Relaxed structures: Pm-3m Ni3Si(100) on P-31m CdAs2O6(10-12)

4 cells of Ni3Si(100) on 1 of CdAs2O6(10-12), with [011] along [1-210]; the film is strained by −0.8% and −0.9% in the plane and +0.9% along its normal. The learned potential PET-MAD placed the film on the substrate, for up to three pairs of terminations. DFT then relaxed up to 6 Å on each side of the interface, with the rest of the substrate held and the rest of the film rigid, and the same atoms of each slab alone.

The interface (18 As, 9 Cd, 48 Ni, 54 O and 16 Si atoms), relaxed in r2SCAN+rVV10:
145
Lattice="4.8442 0 0 0 9.7049 0 0 0 46.08" pbc="T T F"
O 4.348 2.296 6.914
O 0.499 5.214 6.907
As 0.313 3.595 7.598
O 3.324 6.841 7.624
Cd 4.793 0.381 7.947
O 1.753 3.002 8.145
O 0.885 7.805 8.108
As 4.802 6.199 8.413
O 4.262 4.431 8.883
O 2.994 9.188 8.95
As 2.412 7.415 9.078
O 1.482 5.883 9.401
O 0.923 0.786 9.868
O 3.921 6.787 9.936
Cd 2.414 3.832 10.027
O 3.363 1.659 10.371
As 2.439 0.091 10.619
O 1.811 8.102 10.711
O 0.616 3.014 11.196
As 0.011 1.291 11.369
O 3.948 9.41 11.591
O 3.337 4.391 11.969
Cd 0.005 7.334 11.985
O 1.532 0.62 12.139
O 0.91 5.279 12.487
As 0 3.71 12.758
O 4.242 1.986 12.939
O 3.025 6.642 13.279
As 2.422 4.919 13.461
O 1.512 3.349 13.731
O 0.91 8.004 14.071
Cd 2.422 1.275 14.163
O 3.934 4.251 14.256
O 3.332 8.906 14.595
As 2.422 7.337 14.866
O 1.82 5.613 15.048
O 0.602 0.564 15.387
As 0 8.546 15.569
O 3.934 6.976 15.84
O 3.332 1.926 16.179
Cd 0 4.902 16.272
O 1.512 7.878 16.364
O 0.91 2.828 16.703
As 0 1.258 16.974
O 4.242 9.24 17.156
O 3.025 4.191 17.495
As 2.422 2.467 17.677
O 1.512 0.898 17.948
O 0.91 5.553 18.287
Cd 2.422 8.529 18.38
O 3.934 1.8 18.472
O 3.332 6.455 18.812
As 2.422 4.886 19.083
O 1.82 3.162 19.264
O 0.602 7.818 19.604
As 0 6.095 19.785
O 3.934 4.525 20.056
O 3.346 9.184 20.403
Cd 0.015 2.453 20.509
O 1.508 5.419 20.574
O 0.921 0.381 20.922
As 0.015 8.525 21.19
O 4.259 6.79 21.378
O 3.012 1.754 21.685
As 2.437 0.023 21.902
O 1.535 8.142 22.13
O 0.947 3.151 22.535
Cd 2.47 6.07 22.509
O 3.952 9.043 22.702
O 3.369 4.046 23.023
As 2.447 2.444 23.294
O 1.824 0.723 23.473
O 0.701 5.415 23.793
As 4.843 3.66 24.04
O 3.98 2.024 24.151
O 1.539 2.977 24.844
Cd 0.057 9.637 24.761
O 1.631 7.856 24.868
As 0.917 6.367 25.315
O 4.018 4.14 25.546
O 4.092 6.914 25.497
Ni 2.075 2.995 26.78
Ni 4.018 8.138 26.929
Ni 3.888 5.593 26.971
Ni 1.66 8.009 27.007
Ni 1.564 0.657 27.093
Ni 4.002 0.805 27.147
Ni 4.502 3.2 27.06
Ni 1.528 5.392 27.198
Si 2.878 1.942 28.741
Si 2.788 6.775 28.718
Si 0.421 9.19 28.726
Ni 0.51 1.981 28.789
Ni 2.856 4.284 28.761
Ni 0.319 6.813 28.758
Ni 2.87 9.142 28.77
Si 0.402 4.354 28.87
Ni 1.676 0.711 30.489
Ni 4.097 0.683 30.483
Ni 1.657 3.142 30.547
Ni 4.067 3.105 30.52
Ni 4.05 5.544 30.509
Ni 1.64 5.578 30.483
Ni 1.594 7.995 30.498
Ni 4.02 7.963 30.546
Ni 0.427 1.915 32.254
Si 2.849 1.915 32.254
Si 0.427 4.341 32.254
Ni 2.849 4.341 32.254
Ni 0.427 6.768 32.254
Si 2.849 6.768 32.254
Si 0.427 9.194 32.254
Ni 2.849 9.194 32.254
Ni 1.638 0.702 33.998
Ni 4.06 0.702 33.998
Ni 1.638 3.128 33.998
Ni 4.06 3.128 33.998
Ni 1.638 5.554 33.998
Ni 4.06 5.554 33.998
Ni 1.638 7.981 33.998
Ni 4.06 7.981 33.998
Ni 0.427 1.916 35.732
Si 2.853 1.916 35.719
Si 0.43 4.342 35.719
Ni 2.849 4.342 35.732
Ni 0.427 6.768 35.732
Si 2.853 6.768 35.719
Si 0.43 9.194 35.719
Ni 2.849 9.194 35.732
Ni 1.639 0.704 37.475
Ni 4.061 0.702 37.476
Ni 1.639 3.128 37.476
Ni 4.061 3.13 37.475
Ni 1.639 5.556 37.475
Ni 4.061 5.554 37.476
Ni 1.639 7.981 37.476
Ni 4.061 7.982 37.475
Si 2.852 1.915 39.105
Si 0.43 4.342 39.105
Si 2.852 6.768 39.105
Si 0.43 9.194 39.105
Ni 0.43 1.916 39.243
Ni 2.852 4.343 39.243
Ni 0.43 6.769 39.243
Ni 2.852 9.195 39.243

The strained slab of Pm-3m Ni3Si(100) alone (48 Ni and 16 Si atoms), relaxed in r2SCAN+rVV10:
64
Lattice="4.8442 0 0 0 9.7049 0 0 0 25.6" pbc="T T F"
Ni 1.33 0.402 6.678
Ni 3.752 1.029 6.678
Ni 1.955 2.828 6.678
Ni 4.378 3.455 6.678
Ni 1.329 5.254 6.678
Ni 3.752 5.881 6.678
Ni 1.956 7.68 6.678
Ni 4.378 8.307 6.678
Ni 0.431 1.929 8.362
Ni 2.853 4.354 8.363
Ni 0.432 6.781 8.363
Ni 2.854 9.207 8.363
Si 2.853 1.928 8.515
Si 0.431 4.355 8.515
Si 2.854 6.781 8.515
Si 0.431 9.207 8.515
Ni 1.649 0.721 10.162
Ni 4.071 0.709 10.162
Ni 1.636 3.147 10.163
Ni 4.058 3.135 10.162
Ni 1.649 5.574 10.163
Ni 4.071 5.561 10.163
Ni 1.637 8 10.162
Ni 4.059 7.988 10.163
Ni 0.431 1.928 11.912
Si 2.853 1.928 11.912
Si 0.431 4.354 11.912
Ni 2.853 4.354 11.912
Ni 0.431 6.78 11.912
Si 2.853 6.78 11.912
Si 0.431 9.207 11.912
Ni 2.853 9.207 11.912
Ni 1.642 0.715 13.656
Ni 4.064 0.715 13.656
Ni 1.642 3.141 13.656
Ni 4.064 3.141 13.656
Ni 1.642 5.567 13.656
Ni 4.064 5.567 13.656
Ni 1.642 7.994 13.656
Ni 4.064 7.994 13.656
Ni 0.431 1.929 15.391
Si 2.857 1.929 15.378
Si 0.435 4.355 15.378
Ni 2.854 4.355 15.391
Ni 0.431 6.781 15.391
Si 2.857 6.781 15.378
Si 0.435 9.207 15.378
Ni 2.854 9.207 15.391
Ni 1.643 0.716 17.134
Ni 4.065 0.715 17.135
Ni 1.643 3.141 17.135
Ni 4.065 3.143 17.134
Ni 1.643 5.569 17.134
Ni 4.065 5.567 17.135
Ni 1.643 7.993 17.135
Ni 4.065 7.995 17.134
Si 2.857 1.928 18.764
Si 0.435 4.354 18.764
Si 2.857 6.781 18.764
Si 0.435 9.207 18.764
Ni 0.434 1.929 18.901
Ni 2.856 4.355 18.901
Ni 0.434 6.782 18.901
Ni 2.856 9.208 18.901

The interface (18 As, 9 Cd, 48 Ni, 54 O and 16 Si atoms), relaxed in r2SCAN+rVV10:
145
Lattice="4.8442 0 0 0 9.7049 0 0 0 46.08" pbc="T T F"
O 4.348 2.296 6.865
O 0.499 5.214 6.858
As 0.313 3.595 7.549
O 3.324 6.841 7.575
Cd 4.793 0.381 7.898
O 1.753 3.002 8.096
O 0.885 7.805 8.059
As 4.802 6.199 8.364
O 4.262 4.431 8.834
O 2.994 9.188 8.901
As 2.412 7.415 9.03
O 1.482 5.883 9.352
O 0.923 0.786 9.819
O 3.921 6.787 9.887
Cd 2.414 3.832 9.979
O 3.363 1.659 10.322
As 2.439 0.091 10.57
O 1.811 8.102 10.662
O 0.616 3.014 11.147
As 0.011 1.291 11.32
O 3.948 9.41 11.542
O 3.337 4.391 11.92
Cd 0.005 7.334 11.936
O 1.532 0.62 12.09
O 0.91 5.279 12.438
As 0 3.71 12.709
O 4.242 1.986 12.891
O 3.025 6.642 13.23
As 2.422 4.919 13.412
O 1.512 3.349 13.683
O 0.91 8.004 14.022
Cd 2.422 1.275 14.114
O 3.934 4.251 14.207
O 3.332 8.906 14.546
As 2.422 7.337 14.817
O 1.82 5.613 14.999
O 0.602 0.564 15.338
As 0 8.546 15.52
O 3.934 6.976 15.791
O 3.332 1.926 16.13
Cd 0 4.902 16.223
O 1.512 7.878 16.315
O 0.91 2.828 16.655
As 0 1.258 16.925
O 4.242 9.24 17.107
O 3.025 4.191 17.447
As 2.422 2.467 17.628
O 1.512 0.898 17.899
O 0.91 5.553 18.238
Cd 2.422 8.529 18.331
O 3.934 1.8 18.423
O 3.332 6.455 18.763
As 2.422 4.886 19.034
O 1.82 3.162 19.215
O 0.602 7.818 19.555
As 0 6.095 19.736
O 3.934 4.525 20.007
O 3.323 9.197 20.305
Cd 0.001 2.46 20.474
O 1.51 5.416 20.539
O 0.909 0.395 20.821
As 4.834 8.526 21.112
O 4.239 6.792 21.309
O 2.968 1.789 21.663
As 2.407 0.035 21.801
O 1.499 8.166 22.079
Cd 2.375 6.043 22.548
O 0.911 3.103 22.585
O 3.95 9.159 22.56
O 3.32 3.974 23.199
As 2.414 2.37 23.316
O 1.797 0.661 23.421
O 0.655 5.213 24.027
As 4.837 3.513 24.113
O 3.525 7.107 24.058
O 3.945 1.907 24.173
Cd 4.775 9.553 24.621
O 1.492 2.816 24.903
As 4.678 6.452 25.055
O 1.06 7.679 25.196
O 4.092 3.821 25.79
Ni 1.68 2.629 26.946
Ni 4.073 5.563 27.001
Ni 1.782 7.791 27.044
Ni 4.004 0.455 27.166
Si 4.078 2.851 27.176
Si 1.572 0.417 27.31
Si 1.653 5.386 27.386
Si 4.038 7.842 27.45
Ni 0.434 4.091 28.776
Ni 2.887 4.087 28.759
Ni 0.403 1.702 28.913
Ni 2.83 1.701 28.919
Ni 2.854 6.544 28.974
Ni 0.439 6.554 28.95
Ni 0.421 8.976 28.965
Ni 2.812 8.989 28.991
Ni 1.633 2.962 30.619
Ni 4.064 5.271 30.624
Si 1.628 0.519 30.701
Ni 4.054 0.495 30.666
Si 4.051 2.897 30.684
Si 1.637 5.326 30.697
Ni 1.623 7.752 30.682
Si 4.048 7.759 30.731
Ni 0.421 1.694 32.406
Ni 2.843 1.694 32.406
Ni 0.421 4.12 32.406
Ni 2.843 4.12 32.406
Ni 0.421 6.546 32.406
Ni 2.843 6.546 32.406
Ni 0.421 8.972 32.406
Ni 2.843 8.972 32.406
Si 1.632 0.48 34.15
Ni 4.054 0.48 34.15
Ni 1.632 2.907 34.15
Si 4.054 2.907 34.15
Si 1.632 5.333 34.15
Ni 4.054 5.333 34.15
Ni 1.632 7.759 34.15
Si 4.054 7.759 34.15
Ni 0.42 1.694 35.88
Ni 2.842 1.695 35.88
Ni 0.42 4.121 35.88
Ni 2.842 4.121 35.88
Ni 0.42 6.547 35.88
Ni 2.842 6.547 35.88
Ni 0.42 8.973 35.88
Ni 2.842 8.973 35.88
Si 1.633 0.482 37.645
Ni 4.053 0.482 37.604
Ni 1.631 2.908 37.604
Si 4.055 2.909 37.645
Si 1.633 5.335 37.645
Ni 4.053 5.334 37.604
Ni 1.631 7.76 37.604
Si 4.055 7.761 37.645
Ni 0.422 1.695 39.266
Ni 2.842 1.696 39.267
Ni 0.42 4.122 39.267
Ni 2.844 4.121 39.266
Ni 0.422 6.547 39.266
Ni 2.842 6.548 39.267
Ni 0.42 8.975 39.267
Ni 2.844 8.973 39.266

The strained slab of Pm-3m Ni3Si(100) alone (48 Ni and 16 Si atoms), relaxed in r2SCAN+rVV10:
64
Lattice="4.8442 0 0 0 9.7049 0 0 0 25.6" pbc="T T F"
Ni 4.017 0.481 6.692
Ni 1.595 2.907 6.692
Ni 4.017 5.333 6.692
Ni 1.595 7.76 6.692
Si 1.595 0.481 6.89
Si 4.018 2.907 6.89
Si 1.595 5.333 6.89
Si 4.018 7.76 6.89
Ni 0.384 1.694 8.492
Ni 2.806 1.694 8.492
Ni 0.384 4.12 8.492
Ni 2.806 4.12 8.492
Ni 0.384 6.546 8.492
Ni 2.806 6.546 8.492
Ni 0.384 8.973 8.492
Ni 2.806 8.973 8.492
Ni 4.017 0.481 10.232
Ni 1.595 2.907 10.232
Ni 4.017 5.333 10.232
Ni 1.595 7.759 10.232
Si 1.595 0.481 10.293
Si 4.018 2.907 10.293
Si 1.595 5.333 10.293
Si 4.018 7.759 10.293
Ni 0.384 1.694 11.993
Ni 2.806 1.694 11.993
Ni 0.384 4.12 11.993
Ni 2.806 4.12 11.993
Ni 0.384 6.546 11.993
Ni 2.806 6.546 11.993
Ni 0.384 8.973 11.993
Ni 2.806 8.973 11.993
Si 1.595 0.481 13.737
Ni 4.017 0.481 13.737
Ni 1.595 2.907 13.737
Si 4.017 2.907 13.737
Si 1.595 5.333 13.737
Ni 4.017 5.333 13.737
Ni 1.595 7.759 13.737
Si 4.017 7.759 13.737
Ni 0.383 1.695 15.466
Ni 2.805 1.695 15.466
Ni 0.383 4.121 15.466
Ni 2.805 4.121 15.466
Ni 0.383 6.547 15.466
Ni 2.805 6.547 15.466
Ni 0.383 8.973 15.466
Ni 2.805 8.973 15.466
Si 1.597 0.483 17.232
Ni 4.016 0.482 17.191
Ni 1.594 2.908 17.191
Si 4.019 2.909 17.232
Si 1.597 5.335 17.232
Ni 4.016 5.334 17.191
Ni 1.594 7.761 17.191
Si 4.019 7.761 17.232
Ni 0.385 1.695 18.852
Ni 2.806 1.696 18.853
Ni 0.384 4.122 18.853
Ni 2.807 4.121 18.852
Ni 0.385 6.547 18.852
Ni 2.806 6.548 18.853
Ni 0.384 8.975 18.853
Ni 2.807 8.974 18.852
